Relaxed structures from a DFT study of an adlayer of N(CH3)2 on Al-terminated Al3Ti(110)

They can include metastable forms and reference structures, such as a clean host or a free molecule. Learned potentials proposed many of the starting structures, and made any amorphous part.

A slab (Al66C14H42N7Ti18), relaxed in rev-vdW-DF2 with the first 48 atoms held:
147
Lattice="10.842 0 0 -2.7105 12.9145 0 0 0 25" pbc="T T F"
Al 1.355 2.152 6
Al 4.066 2.152 6
Al 6.776 2.152 6
Al 9.487 2.152 6
Al -1.355 6.457 6
Al 1.355 6.457 6
Al 4.066 6.457 6
Al 6.776 6.457 6
Al -1.355 10.762 6
Al 1.355 10.762 6
Al 4.066 10.762 6
Al 6.776 10.762 6
Al 0 0 7.355
Ti 2.711 0 7.355
Al 5.421 0 7.355
Ti 8.132 0 7.355
Ti 0 4.305 7.355
Al 2.71 4.305 7.355
Ti 5.421 4.305 7.355
Al 8.132 4.305 7.355
Al 0 8.61 7.355
Ti 2.711 8.61 7.355
Al 5.421 8.61 7.355
Ti 8.131 8.61 7.355
Al 1.355 2.152 8.71
Al 4.066 2.152 8.71
Al 6.776 2.152 8.71
Al 9.487 2.152 8.71
Al -1.355 6.457 8.71
Al 1.355 6.457 8.71
Al 4.066 6.457 8.71
Al 6.776 6.457 8.71
Al -1.355 10.762 8.71
Al 1.355 10.762 8.71
Al 4.066 10.762 8.71
Al 6.776 10.762 8.71
Ti 0 0 10.066
Al 2.711 0 10.066
Ti 5.421 0 10.066
Al 8.132 0 10.066
Al 0 4.305 10.066
Ti 2.71 4.305 10.066
Al 5.421 4.305 10.066
Ti 8.132 4.305 10.066
Ti 0 8.61 10.066
Al 2.711 8.61 10.066
Ti 5.421 8.61 10.066
Al 8.131 8.61 10.066
Al 1.333 2.155 11.349
Al 4.064 10.759 11.331
Al 6.783 2.147 11.399
Al 9.461 2.149 11.393
Al -1.325 6.472 11.412
Al 6.774 6.455 11.399
Al -1.365 10.776 11.402
Al 6.787 10.758 11.383
Al 4.058 2.148 11.457
Al 1.383 6.466 11.499
Al 4.064 6.462 11.484
Al 1.349 10.77 11.465
Ti 2.684 0.01 12.748
Ti 5.426 4.241 12.729
Ti -0.007 4.252 12.734
Ti 8.145 8.602 12.718
Ti 2.731 8.681 12.748
Ti 5.408 12.849 12.662
Al 8.1 12.895 12.811
Al 2.722 4.22 12.939
Al 8.13 4.255 12.947
Al 5.438 8.55 12.94
Al 5.416 0.027 12.976
Al 0.022 8.64 12.984
Al 1.29 2.121 13.948
Al 4.109 10.746 13.912
Al 9.454 2.055 14.075
Al 6.727 2.182 14.093
Al 9.433 6.448 14.092
Al 6.867 6.484 14.069
Al 6.786 10.799 14.073
Al -1.346 10.86 14.111
Al 1.211 6.321 14.321
Al 4.236 6.306 14.292
Al 1.398 10.943 14.431
Al 3.981 2 14.479
N 2.734 6.446 15.545
N 8.093 1.888 15.569
N 8.096 11.065 15.594
H 5.314 12.672 15.627
H 10.635 0.267 15.714
N 5.743 6.434 15.7
N -0.273 6.55 15.727
H 2.05 8.478 15.669
H 5.961 4.335 15.852
H -0.34 8.664 15.941
H 8.049 9.009 16.006
H 8.412 3.894 16.061
H 3.147 4.416 16.08
H -0.259 4.46 16.11
H 5.719 8.519 16.09
C 2.675 7.764 16.228
C 7.809 0.62 16.275
H 1.62 1.746 16.322
N 3.712 2.061 16.331
H 3.664 8.218 16.328
N 1.666 10.94 16.28
H 3.755 10.589 16.358
C 8.086 12.314 16.371
C 6.084 5.233 16.474
C -0.46 7.754 16.546
H 6.75 0.56 16.57
C 8.335 2.932 16.573
C -0.479 5.405 16.628
C 2.865 5.368 16.556
C 5.896 7.57 16.616
C 8.023 9.958 16.555
H -0.35 11.326 16.655
H 5.724 2.387 16.804
H 7.132 5.3 16.816
H -1.806 12.463 16.907
C 2.452 1.931 17.024
H 9.319 5.392 16.993
H 6.92 7.58 17.032
H -1.471 7.744 16.989
C 2.897 10.813 17.021
H 9.281 2.735 17.113
H 1.928 5.224 17.105
H 7.085 10.016 17.139
H 7.284 12.277 17.124
H 8.419 0.548 17.189
H 2.248 7.652 17.237
C 0.587 11.184 17.205
C 4.765 2.215 17.305
H 7.527 2.986 17.323
H 3.635 5.636 17.292
H -1.979 9.988 17.27
H 5.458 5.134 17.376
H 0.258 7.786 17.383
H 0.157 5.489 17.526
H 5.203 7.491 17.474
H 2.196 2.848 17.6
H 3.146 11.745 17.573
H 2.461 1.093 17.752
H 2.844 10.005 17.784
H 0.759 12.092 17.823
H 0.445 10.339 17.918
H 4.872 1.315 17.951
H 4.582 3.071 17.991

A slab (Al66C14H42N7Ti18), relaxed in rev-vdW-DF2 with the first 48 atoms held:
147
Lattice="10.842 0 0 -2.7105 12.9145 0 0 0 25" pbc="T T F"
Al 1.355 2.152 6
Al 4.066 2.152 6
Al 6.776 2.152 6
Al 9.487 2.152 6
Al -1.355 6.457 6
Al 1.355 6.457 6
Al 4.066 6.457 6
Al 6.776 6.457 6
Al -1.355 10.762 6
Al 1.355 10.762 6
Al 4.066 10.762 6
Al 6.776 10.762 6
Al 0 0 7.355
Ti 2.711 0 7.355
Al 5.421 0 7.355
Ti 8.132 0 7.355
Ti 0 4.305 7.355
Al 2.71 4.305 7.355
Ti 5.421 4.305 7.355
Al 8.132 4.305 7.355
Al 0 8.61 7.355
Ti 2.711 8.61 7.355
Al 5.421 8.61 7.355
Ti 8.131 8.61 7.355
Al 1.355 2.152 8.71
Al 4.066 2.152 8.71
Al 6.776 2.152 8.71
Al 9.487 2.152 8.71
Al -1.355 6.457 8.71
Al 1.355 6.457 8.71
Al 4.066 6.457 8.71
Al 6.776 6.457 8.71
Al -1.355 10.762 8.71
Al 1.355 10.762 8.71
Al 4.066 10.762 8.71
Al 6.776 10.762 8.71
Ti 0 0 10.066
Al 2.711 0 10.066
Ti 5.421 0 10.066
Al 8.132 0 10.066
Al 0 4.305 10.066
Ti 2.71 4.305 10.066
Al 5.421 4.305 10.066
Ti 8.132 4.305 10.066
Ti 0 8.61 10.066
Al 2.711 8.61 10.066
Ti 5.421 8.61 10.066
Al 8.131 8.61 10.066
Al 4.082 10.767 11.343
Al 1.363 2.152 11.4
Al 9.473 2.164 11.413
Al -1.34 6.477 11.404
Al 1.361 6.469 11.421
Al 4.078 6.458 11.403
Al 6.769 6.454 11.408
Al -1.375 10.774 11.39
Al 1.358 10.771 11.437
Al 6.79 10.771 11.396
Al 4.051 2.148 11.49
Al 6.77 2.142 11.473
Ti 0.009 4.305 12.709
Ti 8.134 8.58 12.679
Ti 2.722 8.653 12.726
Ti 5.42 12.897 12.729
Ti 5.425 4.239 12.79
Al 5.442 8.624 12.821
Ti -0.014 12.834 12.751
Al 8.123 4.33 12.932
Al -0.013 8.671 12.871
Al 2.695 12.887 12.909
Al 8.126 12.897 12.939
Al 2.724 4.317 12.95
Al 4.092 10.743 13.931
Al 1.33 2.186 14.059
Al 9.545 2.221 14.093
Al 9.477 6.496 14.097
Al 1.373 6.606 14.106
Al 4.017 6.557 14.06
Al 6.796 6.59 14.096
Al -1.391 10.761 14.114
Al 6.745 10.751 14.079
Al 4.113 2.027 14.434
Al 6.816 2.188 14.445
Al 1.373 10.643 14.43
N 5.376 6.646 15.526
H 5.505 4.564 15.639
N -0.012 6.654 15.571
N 8.047 10.69 15.616
H 3.335 12.468 15.556
N 2.519 2.192 15.659
N 8.389 2.428 15.7
H -0.278 8.736 15.799
H 2.333 0.095 15.861
N 5.511 1.584 15.889
H 8.481 4.543 15.85
H 0.143 4.59 15.935
H 7.996 8.581 15.887
H 5.26 8.724 15.902
H 7.96 12.77 15.911
H 2.493 4.285 15.955
H 8.446 0.355 16.096
C 5.383 5.423 16.322
H 3.508 9.872 16.315
N 1.496 10.475 16.293
C 5.65 0.194 16.353
C 5.194 7.772 16.447
C -0.063 7.853 16.407
C 2.274 1.001 16.484
C 2.357 3.36 16.532
C 8.479 3.654 16.499
C 0.158 5.534 16.494
C 7.96 9.506 16.483
C 7.9 11.848 16.5
C 8.612 1.306 16.621
H -0.475 11.035 16.723
H 1.977 12.698 16.671
H 1.27 1.063 16.94
H 4.435 5.315 16.883
H 4.202 7.708 16.929
H 0.904 8.006 16.915
H 9.648 1.334 17.009
H 1.346 3.35 16.97
H 5.098 3.383 16.975
H 6.216 5.426 17.05
H 1.117 5.631 17.037
C 2.678 10.066 17.009
H 6.922 11.806 17.014
C 5.37 2.348 17.145
H 9.404 3.637 17.095
H 7.016 9.539 17.051
H 6.346 0.136 17.204
H 7.637 3.738 17.204
H -0.647 5.534 17.249
H -0.845 7.734 17.177
H 5.961 7.748 17.24
H 8.782 9.502 17.215
C 0.455 10.775 17.241
H 3 0.919 17.308
H -2.164 11.862 17.283
H 3.068 3.348 17.372
H 7.945 1.358 17.495
H 2.511 9.135 17.599
H 6.298 2.321 17.739
H 3.013 10.835 17.74
H 4.593 1.894 17.782
H 0.243 9.917 17.916
H 0.719 11.623 17.917

A slab (Al66C16H48N8Ti18), relaxed in rev-vdW-DF2 with the first 48 atoms held:
156
Lattice="10.842 0 0 -2.7105 12.9145 0 0 0 25" pbc="T T F"
Al 1.355 2.152 6
Al 4.066 2.152 6
Al 6.776 2.152 6
Al 9.487 2.152 6
Al -1.355 6.457 6
Al 1.355 6.457 6
Al 4.066 6.457 6
Al 6.776 6.457 6
Al -1.355 10.762 6
Al 1.355 10.762 6
Al 4.066 10.762 6
Al 6.776 10.762 6
Al 0 0 7.355
Ti 2.711 0 7.355
Al 5.421 0 7.355
Ti 8.132 0 7.355
Ti 0 4.305 7.355
Al 2.71 4.305 7.355
Ti 5.421 4.305 7.355
Al 8.132 4.305 7.355
Al 0 8.61 7.355
Ti 2.711 8.61 7.355
Al 5.421 8.61 7.355
Ti 8.131 8.61 7.355
Al 1.355 2.152 8.71
Al 4.066 2.152 8.71
Al 6.776 2.152 8.71
Al 9.487 2.152 8.71
Al -1.355 6.457 8.71
Al 1.355 6.457 8.71
Al 4.066 6.457 8.71
Al 6.776 6.457 8.71
Al -1.355 10.762 8.71
Al 1.355 10.762 8.71
Al 4.066 10.762 8.71
Al 6.776 10.762 8.71
Ti 0 0 10.066
Al 2.711 0 10.066
Ti 5.421 0 10.066
Al 8.132 0 10.066
Al 0 4.305 10.066
Ti 2.71 4.305 10.066
Al 5.421 4.305 10.066
Ti 8.132 4.305 10.066
Ti 0 8.61 10.066
Al 2.711 8.61 10.066
Ti 5.421 8.61 10.066
Al 8.131 8.61 10.066
Al 1.356 2.149 11.344
Al 6.785 2.15 11.329
Al 9.499 2.142 11.441
Al 4.066 2.155 11.444
Al 4.052 6.449 11.39
Al 6.802 6.431 11.376
Al -1.378 10.781 11.45
Al 1.368 10.777 11.386
Al 6.746 10.77 11.374
Al -1.336 6.445 11.488
Al 1.348 6.431 11.497
Al 4.064 10.794 11.49
Ti 2.691 0.035 12.736
Ti 8.126 0.08 12.722
Ti 0.016 4.229 12.741
Ti 5.436 4.253 12.716
Ti 2.705 8.625 12.71
Ti 8.121 8.632 12.726
Al 5.424 0.059 12.859
Al 2.71 4.291 12.883
Al 8.17 4.266 12.869
Al 5.386 8.586 12.925
Al 0.009 8.688 12.951
Al 8.11 12.894 12.979
Al 1.381 2.137 13.938
Al 6.784 2.171 13.921
Al 4.122 6.351 14.046
Al 6.693 6.406 13.996
Al 6.813 10.654 13.999
Al 1.296 10.958 14.05
Al 9.339 6.496 14.285
Al 1.485 6.639 14.332
Al 3.997 10.7 14.3
Al 4.079 2.166 14.439
Al -1.395 10.646 14.369
Al 9.518 2.192 14.456
N 5.587 10.814 15.519
H 8.345 0.009 15.553
N 7.802 6.182 15.607
N -0.035 6.575 15.586
N 2.51 11.045 15.634
H 0.144 4.473 15.652
N 2.996 6.256 15.665
H 5.941 0.121 15.779
H 7.88 4.069 15.788
H 2.551 4.187 15.8
H -0.362 12.779 15.814
H 7.627 8.232 16.004
H 5.457 8.787 16.029
H 1.809 9.116 16.038
H 3.558 8.226 16.124
H -0.289 8.627 16.081
N -1.35 10.966 16.215
C 5.898 12.079 16.203
N 4.181 2.205 16.306
N 9.57 2.196 16.336
C 7.513 4.944 16.337
C -0.031 5.313 16.34
H 6.186 2.777 16.368
C 3.07 4.97 16.364
H 6.976 12.158 16.432
C 2.712 12.288 16.394
H 0.735 2.789 16.532
H 4.12 4.662 16.484
H 6.424 4.85 16.487
C 7.467 7.275 16.517
C 5.568 9.751 16.529
C 3.454 7.263 16.625
C -0.122 7.662 16.574
C 1.986 10.049 16.577
C -0.875 12.257 16.637
H 7.612 1.527 16.703
H 1.759 12.721 16.718
H 2.207 1.69 16.759
H -0.993 5.154 16.843
H 6.408 7.205 16.825
C 5.366 2.526 17.047
H 4.438 6.971 17.04
H 1.026 10.389 17
H -1.71 12.901 16.981
C -0.118 2.486 17.148
H 0.749 5.325 17.113
H 6.494 9.749 17.12
H 5.334 12.152 17.142
C 8.486 1.899 17.24
H 0.796 7.711 17.18
H 8.573 9.312 17.152
H 4.729 9.9 17.231
C 3.126 1.986 17.259
H 7.985 4.957 17.337
H -0.947 7.471 17.273
H 3.319 12.075 17.291
H 2.623 5.052 17.368
H 8.063 7.229 17.445
H 2.682 9.867 17.415
C -1.831 10.28 17.389
H 2.761 7.362 17.48
H -0.176 12.169 17.496
H 5.692 1.683 17.696
H 5.214 3.391 17.733
H 0.19 1.605 17.751
H 8.174 2.79 17.826
H 2.913 2.895 17.862
H -0.319 3.296 17.884
H 8.252 10.883 17.934
H 8.782 1.134 17.989
H 3.393 1.198 17.997
H -1.007 10.108 18.119

A slab (Al66C16H48N8Ti18), relaxed in rev-vdW-DF2 with the first 48 atoms held:
156
Lattice="10.842 0 0 -2.7105 12.9145 0 0 0 25" pbc="T T F"
Al 1.355 2.152 6
Al 4.066 2.152 6
Al 6.776 2.152 6
Al 9.487 2.152 6
Al -1.355 6.457 6
Al 1.355 6.457 6
Al 4.066 6.457 6
Al 6.776 6.457 6
Al -1.355 10.762 6
Al 1.355 10.762 6
Al 4.066 10.762 6
Al 6.776 10.762 6
Al 0 0 7.355
Ti 2.711 0 7.355
Al 5.421 0 7.355
Ti 8.132 0 7.355
Ti 0 4.305 7.355
Al 2.71 4.305 7.355
Ti 5.421 4.305 7.355
Al 8.132 4.305 7.355
Al 0 8.61 7.355
Ti 2.711 8.61 7.355
Al 5.421 8.61 7.355
Ti 8.131 8.61 7.355
Al 1.355 2.152 8.71
Al 4.066 2.152 8.71
Al 6.776 2.152 8.71
Al 9.487 2.152 8.71
Al -1.355 6.457 8.71
Al 1.355 6.457 8.71
Al 4.066 6.457 8.71
Al 6.776 6.457 8.71
Al -1.355 10.762 8.71
Al 1.355 10.762 8.71
Al 4.066 10.762 8.71
Al 6.776 10.762 8.71
Ti 0 0 10.066
Al 2.711 0 10.066
Ti 5.421 0 10.066
Al 8.132 0 10.066
Al 0 4.305 10.066
Ti 2.71 4.305 10.066
Al 5.421 4.305 10.066
Ti 8.132 4.305 10.066
Ti 0 8.61 10.066
Al 2.711 8.61 10.066
Ti 5.421 8.61 10.066
Al 8.131 8.61 10.066
Al 1.355 2.149 11.343
Al 6.785 2.15 11.329
Al 9.499 2.142 11.441
Al 4.066 2.155 11.444
Al 4.052 6.449 11.39
Al 6.802 6.431 11.376
Al -1.379 10.781 11.45
Al 1.368 10.776 11.387
Al 6.746 10.77 11.374
Al -1.336 6.445 11.488
Al 1.348 6.431 11.497
Al 4.064 10.794 11.491
Ti 2.69 0.036 12.736
Ti 8.125 0.08 12.722
Ti 0.015 4.23 12.74
Ti 5.435 4.253 12.716
Ti 2.704 8.624 12.711
Ti 8.121 8.633 12.726
Al 5.423 0.06 12.859
Al 2.71 4.292 12.884
Al 8.169 4.267 12.868
Al 5.386 8.586 12.925
Al 0.009 8.689 12.95
Al 8.109 12.895 12.979
Al 1.381 2.138 13.937
Al 6.785 2.171 13.92
Al 4.121 6.352 14.048
Al 6.692 6.407 13.996
Al 6.813 10.654 13.999
Al 1.296 10.961 14.05
Al 9.339 6.496 14.284
Al 1.486 6.639 14.334
Al 3.997 10.701 14.301
Al 4.079 2.168 14.439
Al -1.395 10.648 14.37
Al 9.518 2.191 14.456
N 5.587 10.814 15.52
H 8.347 0.009 15.554
N 7.802 6.181 15.607
N -0.036 6.576 15.587
N 2.51 11.046 15.633
H 0.133 4.474 15.657
N 2.996 6.255 15.667
H 5.94 0.122 15.78
H 7.881 4.068 15.786
H 2.55 4.187 15.804
H -0.36 12.779 15.815
H 7.627 8.23 16.006
H 5.459 8.786 16.029
H 1.812 9.116 16.036
H 3.559 8.226 16.123
H -0.283 8.63 16.076
N -1.347 10.966 16.216
C 5.899 12.079 16.204
N 4.183 2.205 16.307
N 9.572 2.196 16.336
C 7.513 4.942 16.335
C -0.033 5.316 16.344
H 6.189 2.774 16.367
C 3.07 4.97 16.367
H 6.976 12.156 16.436
C 2.711 12.288 16.395
H 0.737 2.788 16.527
H 4.12 4.662 16.487
H 6.424 4.847 16.484
C 7.466 7.272 16.518
C 5.569 9.75 16.529
C 3.454 7.264 16.625
C -0.122 7.666 16.572
C 1.985 10.049 16.576
C -0.873 12.257 16.639
H 7.615 1.525 16.706
H 1.759 12.721 16.718
H 2.209 1.689 16.76
H 6.407 7.203 16.826
H -0.993 5.164 16.853
C 5.368 2.525 17.047
H 4.438 6.972 17.041
H 1.024 10.387 16.996
H -1.708 12.901 16.982
C -0.116 2.486 17.146
H 0.751 5.326 17.112
H 6.494 9.749 17.121
H 5.333 12.152 17.143
C 8.489 1.899 17.242
H 0.794 7.712 17.181
H 8.573 9.314 17.151
H 4.729 9.899 17.231
C 3.128 1.986 17.259
H 7.984 4.954 17.335
H -0.949 7.478 17.269
H 3.319 12.075 17.291
H 2.624 5.052 17.372
H 8.062 7.225 17.446
H 2.681 9.868 17.415
C -1.831 10.281 17.389
H 2.762 7.364 17.481
H -0.175 12.17 17.497
H 0.194 1.606 17.749
H 5.692 1.682 17.697
H 5.219 3.391 17.732
H 8.176 2.79 17.827
H 2.915 2.895 17.863
H -0.315 3.297 17.881
H 8.252 10.885 17.933
H 8.787 1.135 17.991
H 3.396 1.198 17.997
H -1.009 10.108 18.121

A slab (Al66C16H48N8Ti18), relaxed in rev-vdW-DF2 with the first 48 atoms held:
156
Lattice="10.842 0 0 -2.7105 12.9145 0 0 0 25" pbc="T T F"
Al 1.355 2.152 6
Al 4.066 2.152 6
Al 6.776 2.152 6
Al 9.487 2.152 6
Al -1.355 6.457 6
Al 1.355 6.457 6
Al 4.066 6.457 6
Al 6.776 6.457 6
Al -1.355 10.762 6
Al 1.355 10.762 6
Al 4.066 10.762 6
Al 6.776 10.762 6
Al 0 0 7.355
Ti 2.711 0 7.355
Al 5.421 0 7.355
Ti 8.132 0 7.355
Ti 0 4.305 7.355
Al 2.71 4.305 7.355
Ti 5.421 4.305 7.355
Al 8.132 4.305 7.355
Al 0 8.61 7.355
Ti 2.711 8.61 7.355
Al 5.421 8.61 7.355
Ti 8.131 8.61 7.355
Al 1.355 2.152 8.71
Al 4.066 2.152 8.71
Al 6.776 2.152 8.71
Al 9.487 2.152 8.71
Al -1.355 6.457 8.71
Al 1.355 6.457 8.71
Al 4.066 6.457 8.71
Al 6.776 6.457 8.71
Al -1.355 10.762 8.71
Al 1.355 10.762 8.71
Al 4.066 10.762 8.71
Al 6.776 10.762 8.71
Ti 0 0 10.066
Al 2.711 0 10.066
Ti 5.421 0 10.066
Al 8.132 0 10.066
Al 0 4.305 10.066
Ti 2.71 4.305 10.066
Al 5.421 4.305 10.066
Ti 8.132 4.305 10.066
Ti 0 8.61 10.066
Al 2.711 8.61 10.066
Ti 5.421 8.61 10.066
Al 8.131 8.61 10.066
Al 6.773 2.147 11.327
Al 1.351 2.151 11.343
Al 9.48 2.159 11.425
Al 4.062 6.445 11.366
Al 6.811 6.442 11.389
Al -1.394 10.785 11.382
Al 4.072 10.778 11.379
Al 4.07 2.137 11.456
Al -1.326 6.445 11.488
Al 1.36 6.43 11.5
Al 1.35 10.773 11.456
Al 6.753 10.781 11.485
Ti 2.703 0.036 12.745
Ti 8.11 0.084 12.725
Ti 0.011 4.226 12.743
Ti 5.431 4.262 12.706
Ti 2.711 8.64 12.722
Ti 8.128 8.613 12.719
Al 10.801 0.06 12.871
Al 2.71 4.236 12.861
Al 8.162 4.302 12.89
Al 5.433 8.59 12.923
Al -0.009 8.675 12.96
Al 2.697 12.867 13.007
Al 6.745 2.176 13.902
Al 1.368 2.132 13.953
Al 4.107 6.324 13.968
Al 6.678 6.418 14.045
Al 4.035 10.637 14.014
Al -1.279 10.913 14.027
Al 1.411 6.518 14.28
Al 6.855 10.76 14.303
Al 4.074 2.115 14.448
Al 9.468 2.21 14.42
Al 9.295 6.588 14.351
Al 1.403 10.676 14.405
H 7.903 0.044 15.513
N 5.27 10.848 15.528
N 2.957 6.261 15.56
N -0.049 6.575 15.621
N 8.367 11.034 15.623
N 7.745 6.197 15.685
H 10.43 0.139 15.822
H 7.896 4.079 15.77
H 2.579 4.198 15.814
H -0.418 4.496 15.758
H 3.368 8.291 15.881
H -1.794 9.086 15.987
H 0.423 12.73 15.954
H 0.351 8.615 16.07
H 5.506 8.84 16.082
H 7.368 8.202 16.184
C 4.968 12.125 16.195
N 4.083 2.201 16.314
N 9.491 2.225 16.304
C 3.086 5.022 16.328
N 1.398 10.901 16.267
H 4.148 4.75 16.446
C 7.516 4.918 16.363
C -0.168 5.342 16.413
C 3.455 7.335 16.413
C 8.245 12.28 16.393
H 0.652 2.823 16.487
H 6.068 2.808 16.459
H 6.435 4.785 16.535
C -1.945 10.016 16.542
H 3.901 12.189 16.479
C 0.157 7.666 16.584
C 5.35 9.808 16.561
H 2.125 1.542 16.652
H 7.513 1.612 16.685
H 4.519 7.159 16.658
C 7.42 7.229 16.672
H -1.611 12.663 16.686
C 0.904 12.158 16.759
H -0.969 10.335 16.943
H 0.762 5.127 16.951
C -0.186 2.49 17.109
C 5.231 2.532 17.107
H 6.439 7.018 17.14
H 2.369 9.243 17.14
H 5.577 12.231 17.102
C 8.411 1.935 17.215
C 2.962 1.997 17.192
H -0.963 5.45 17.166
H 1.013 7.426 17.231
H -0.715 7.782 17.248
H 4.433 9.773 17.167
H 6.19 10.015 17.246
H 1.728 12.775 17.167
H 8.013 4.901 17.349
H 2.656 5.151 17.337
H 7.675 12.09 17.322
H 2.916 7.374 17.375
H 8.22 9.835 17.395
C 1.9 10.183 17.412
H 8.162 7.262 17.49
H 2.599 2.941 17.649
H 0.177 12.011 17.588
H 0.142 1.593 17.676
H 5.552 1.682 17.752
H 8.14 2.818 17.832
H 5.042 3.385 17.799
H 8.69 1.14 17.939
H -0.383 3.273 17.873
H 3.22 1.337 18.045
H 2.639 10.793 17.979
H 1.083 9.96 18.137

A slab (Al66C16H48N8Ti18), relaxed in rev-vdW-DF2 with the first 48 atoms held:
156
Lattice="10.842 0 0 -2.7105 12.9145 0 0 0 25" pbc="T T F"
Al 1.355 2.152 6
Al 4.066 2.152 6
Al 6.776 2.152 6
Al 9.487 2.152 6
Al -1.355 6.457 6
Al 1.355 6.457 6
Al 4.066 6.457 6
Al 6.776 6.457 6
Al -1.355 10.762 6
Al 1.355 10.762 6
Al 4.066 10.762 6
Al 6.776 10.762 6
Al 0 0 7.355
Ti 2.711 0 7.355
Al 5.421 0 7.355
Ti 8.132 0 7.355
Ti 0 4.305 7.355
Al 2.71 4.305 7.355
Ti 5.421 4.305 7.355
Al 8.132 4.305 7.355
Al 0 8.61 7.355
Ti 2.711 8.61 7.355
Al 5.421 8.61 7.355
Ti 8.131 8.61 7.355
Al 1.355 2.152 8.71
Al 4.066 2.152 8.71
Al 6.776 2.152 8.71
Al 9.487 2.152 8.71
Al -1.355 6.457 8.71
Al 1.355 6.457 8.71
Al 4.066 6.457 8.71
Al 6.776 6.457 8.71
Al -1.355 10.762 8.71
Al 1.355 10.762 8.71
Al 4.066 10.762 8.71
Al 6.776 10.762 8.71
Ti 0 0 10.066
Al 2.711 0 10.066
Ti 5.421 0 10.066
Al 8.132 0 10.066
Al 0 4.305 10.066
Ti 2.71 4.305 10.066
Al 5.421 4.305 10.066
Ti 8.132 4.305 10.066
Ti 0 8.61 10.066
Al 2.711 8.61 10.066
Ti 5.421 8.61 10.066
Al 8.131 8.61 10.066
Al 9.507 2.159 11.345
Al 4.057 6.453 11.322
Al 9.476 6.466 11.337
Al 4.034 2.174 11.396
Al 1.344 6.461 11.425
Al 6.767 10.748 11.387
Al 1.399 10.765 11.35
Al 1.336 2.156 11.489
Al 6.775 2.16 11.467
Al 6.766 6.46 11.459
Al -1.333 10.748 11.453
Al 4.075 10.741 11.495
Ti 8.16 0.036 12.718
Ti 5.394 4.321 12.74
Ti -0.023 4.398 12.709
Ti 2.724 8.516 12.714
Ti 8.137 8.597 12.747
Ti 0.029 12.875 12.728
Al 2.668 4.315 12.881
Al 5.429 8.588 12.892
Al 5.465 0.077 12.973
Al 8.11 4.309 12.97
Al 0.008 8.6 12.964
Al -2.677 12.829 12.959
Al 9.432 2.15 13.921
Al 4.071 6.42 13.903
Al 9.447 6.486 13.929
Al 1.311 10.739 13.937
Al 4.151 2.158 14.068
Al 6.839 10.729 14.056
Al 1.449 2.077 14.257
Al 4.128 10.862 14.262
Al 6.752 6.369 14.382
Al 1.336 6.471 14.406
Al -1.341 10.713 14.416
Al 6.79 2.386 14.497
N -0.14 2.222 15.418
H 0.574 4.219 15.524
H 3.278 8.679 15.472
N 2.551 10.666 15.453
N 2.928 2.312 15.623
N 5.613 10.658 15.611
H 3.091 4.418 15.774
H 5.84 8.551 15.84
H 10.287 0.231 15.908
H 2.611 0.26 16.044
H 2.042 12.624 15.959
H 5.297 12.72 15.984
C -0.051 3.519 16.102
H -0.418 8.552 16.115
C 2.685 9.359 16.11
H 9.809 3.975 16.237
N 6.7 6.418 16.237
N 1.292 6.452 16.285
H 1.717 8.881 16.282
N -1.175 10.514 16.288
C 10.238 1.217 16.381
N 6.999 2.463 16.368
C 3.19 3.529 16.408
H 7.89 4.372 16.448
H 4.812 5.546 16.445
C 5.914 9.472 16.43
C 2.062 11.639 16.435
H -0.756 6.03 16.527
H 8.517 7.416 16.466
C 5.501 11.793 16.538
C 2.819 1.198 16.578
H 3.311 6.933 16.561
H 9.193 1.416 16.664
H 1.036 11.388 16.744
H 6.033 0.663 16.822
H 4.213 3.497 16.822
H 6.944 9.55 16.815
C -0.682 9.296 16.881
C 5.565 6.066 17.046
H -1.939 12.341 16.986
H 0.41 3.384 17.094
C 7.621 3.537 17.105
C 0.142 6.22 17.127
C 2.43 6.652 17.145
C 7.736 6.954 17.078
H 3.206 9.475 17.075
H 6.422 11.914 17.132
H 3.741 1.085 17.171
H 2.481 3.615 17.247
H 0.009 1.231 17.297
H 2.004 1.395 17.294
C 6.482 1.518 17.323
H 5.234 9.405 17.296
H 4.683 11.612 17.254
H 2.702 11.665 17.333
C -1.579 11.388 17.36
H 5.102 6.964 17.508
H 0.218 9.481 17.509
H -1.43 8.855 17.567
H 8.517 3.193 17.666
H 2.689 5.741 17.724
H 8.201 6.175 17.721
H 0.295 5.359 17.811
H -0.066 7.087 17.784
H 7.345 7.725 17.773
H 6.931 3.926 17.878
H 5.838 5.405 17.892
H 2.245 7.448 17.898
H 7.277 1.134 18.003
H 5.716 1.98 17.987
H 8.459 10.931 17.983
H -0.739 11.594 18.064
